Relaxed structures from a DFT study of the aqueous cleavage of the Si-N bond of Si(OH)3-NHBH2 (a cluster model of SiBN) by F⁻; 3 further explicit waters

They can include metastable forms and fragments. Learned potentials proposed many of the starting structures.

The reactants' complex (1 B, 1 F, 12 H, 1 N, 6 O and 1 Si atoms, charge -1, singlet), relaxed in B3LYP-D4 in a continuum of water:
22
pbc="F F F"
B 1.7 3.035 1.256
N 1.163 2.607 0.037
Si 0.381 1.087 -0.282
O -0.088 1.234 -1.841
O -0.933 0.876 0.675
O 1.454 -0.117 -0.03
F 0.586 -2.386 0.726
O -1.341 -0.895 -2.896
O -0.834 -1.133 2.481
O -1.351 -2.77 -0.941
H 2.225 4.121 1.347
H 1.633 2.308 2.223
H 1.235 3.248 -0.754
H -0.548 0.456 -2.258
H -0.905 0.188 1.392
H 1.128 -1.028 0.248
H -0.848 -1.28 -3.637
H -1.338 -1.597 -2.191
H -0.259 -1.7 1.893
H -0.289 -0.93 3.256
H -0.606 -2.635 -0.287
H -2.163 -2.69 -0.418

The products' complex (1 B, 1 F, 12 H, 1 N, 6 O and 1 Si atoms, charge -1, singlet), relaxed in B3LYP-D4 in a continuum of water:
22
pbc="F F F"
B -1.731 -0.484 2.201
N -1.58 -0.73 0.847
Si 1.373 1.244 0.078
O 1.218 -0.297 -0.222
O 1.468 1.65 1.678
O 0.241 2.208 -0.613
F 2.809 1.818 -0.442
O 1.662 -2.074 1.711
O -1.225 1.123 -2.624
O 0.03 -1.267 -2.338
H -2.827 -0.545 2.714
H -0.756 -0.208 2.867
H -2.356 -0.964 0.234
H -0.291 1.837 -1.364
H 0.767 1.297 2.248
H -0.806 0.222 -2.643
H 0.954 -1.905 2.351
H 1.503 -1.401 0.988
H -1.017 1.519 -3.483
H -0.674 -0.683 0.373
H 0.697 -1.445 -3.017
H 0.543 -0.918 -1.541

An intermediate (1 B, 1 F, 12 H, 1 N, 6 O and 1 Si atoms, charge -1, singlet), relaxed in B3LYP-D4 in a continuum of water:
22
pbc="F F F"
B 3.224 -0.362 0.707
N 2.501 -0.235 -0.481
Si 0.768 -0.101 -0.849
O -0.111 -1.536 -1.055
O 0.256 0.045 0.807
O 0.044 1.396 -1.161
F 1.202 -0.178 -2.564
O -2.257 0.313 1.67
O -2.111 2.632 0.07
O -2.715 -1.826 -0.122
H 4.431 -0.47 0.663
H 2.676 -0.376 1.786
H 3.071 -0.263 -1.326
H -0.033 -1.895 -1.95
H 0.719 -0.547 1.415
H 0.098 1.642 -2.095
H -2.335 1.945 0.73
H -1.3 0.208 1.401
H -2.266 0.255 2.637
H -1.33 2.24 -0.385
H -2.736 -1.136 0.573
H -1.798 -1.752 -0.474

A reactant or product on its own (1 B, 6 H, 1 N, 3 O and 1 Si atoms, singlet), relaxed in B3LYP-D4 in a continuum of water:
12
pbc="F F F"
B -0.529 1.111 1.648
N 0.4 0.4 0.871
Si 0.089 -0.394 -0.631
O 1.532 -1.084 -0.985
O -1.148 -1.463 -0.547
O -0.454 0.61 -1.805
H -0.183 1.625 2.686
H -1.674 1.2 1.268
H 1.357 0.346 1.222
H 1.635 -1.573 -1.815
H -1.106 -2.162 0.122
H 0.081 1.384 -2.036
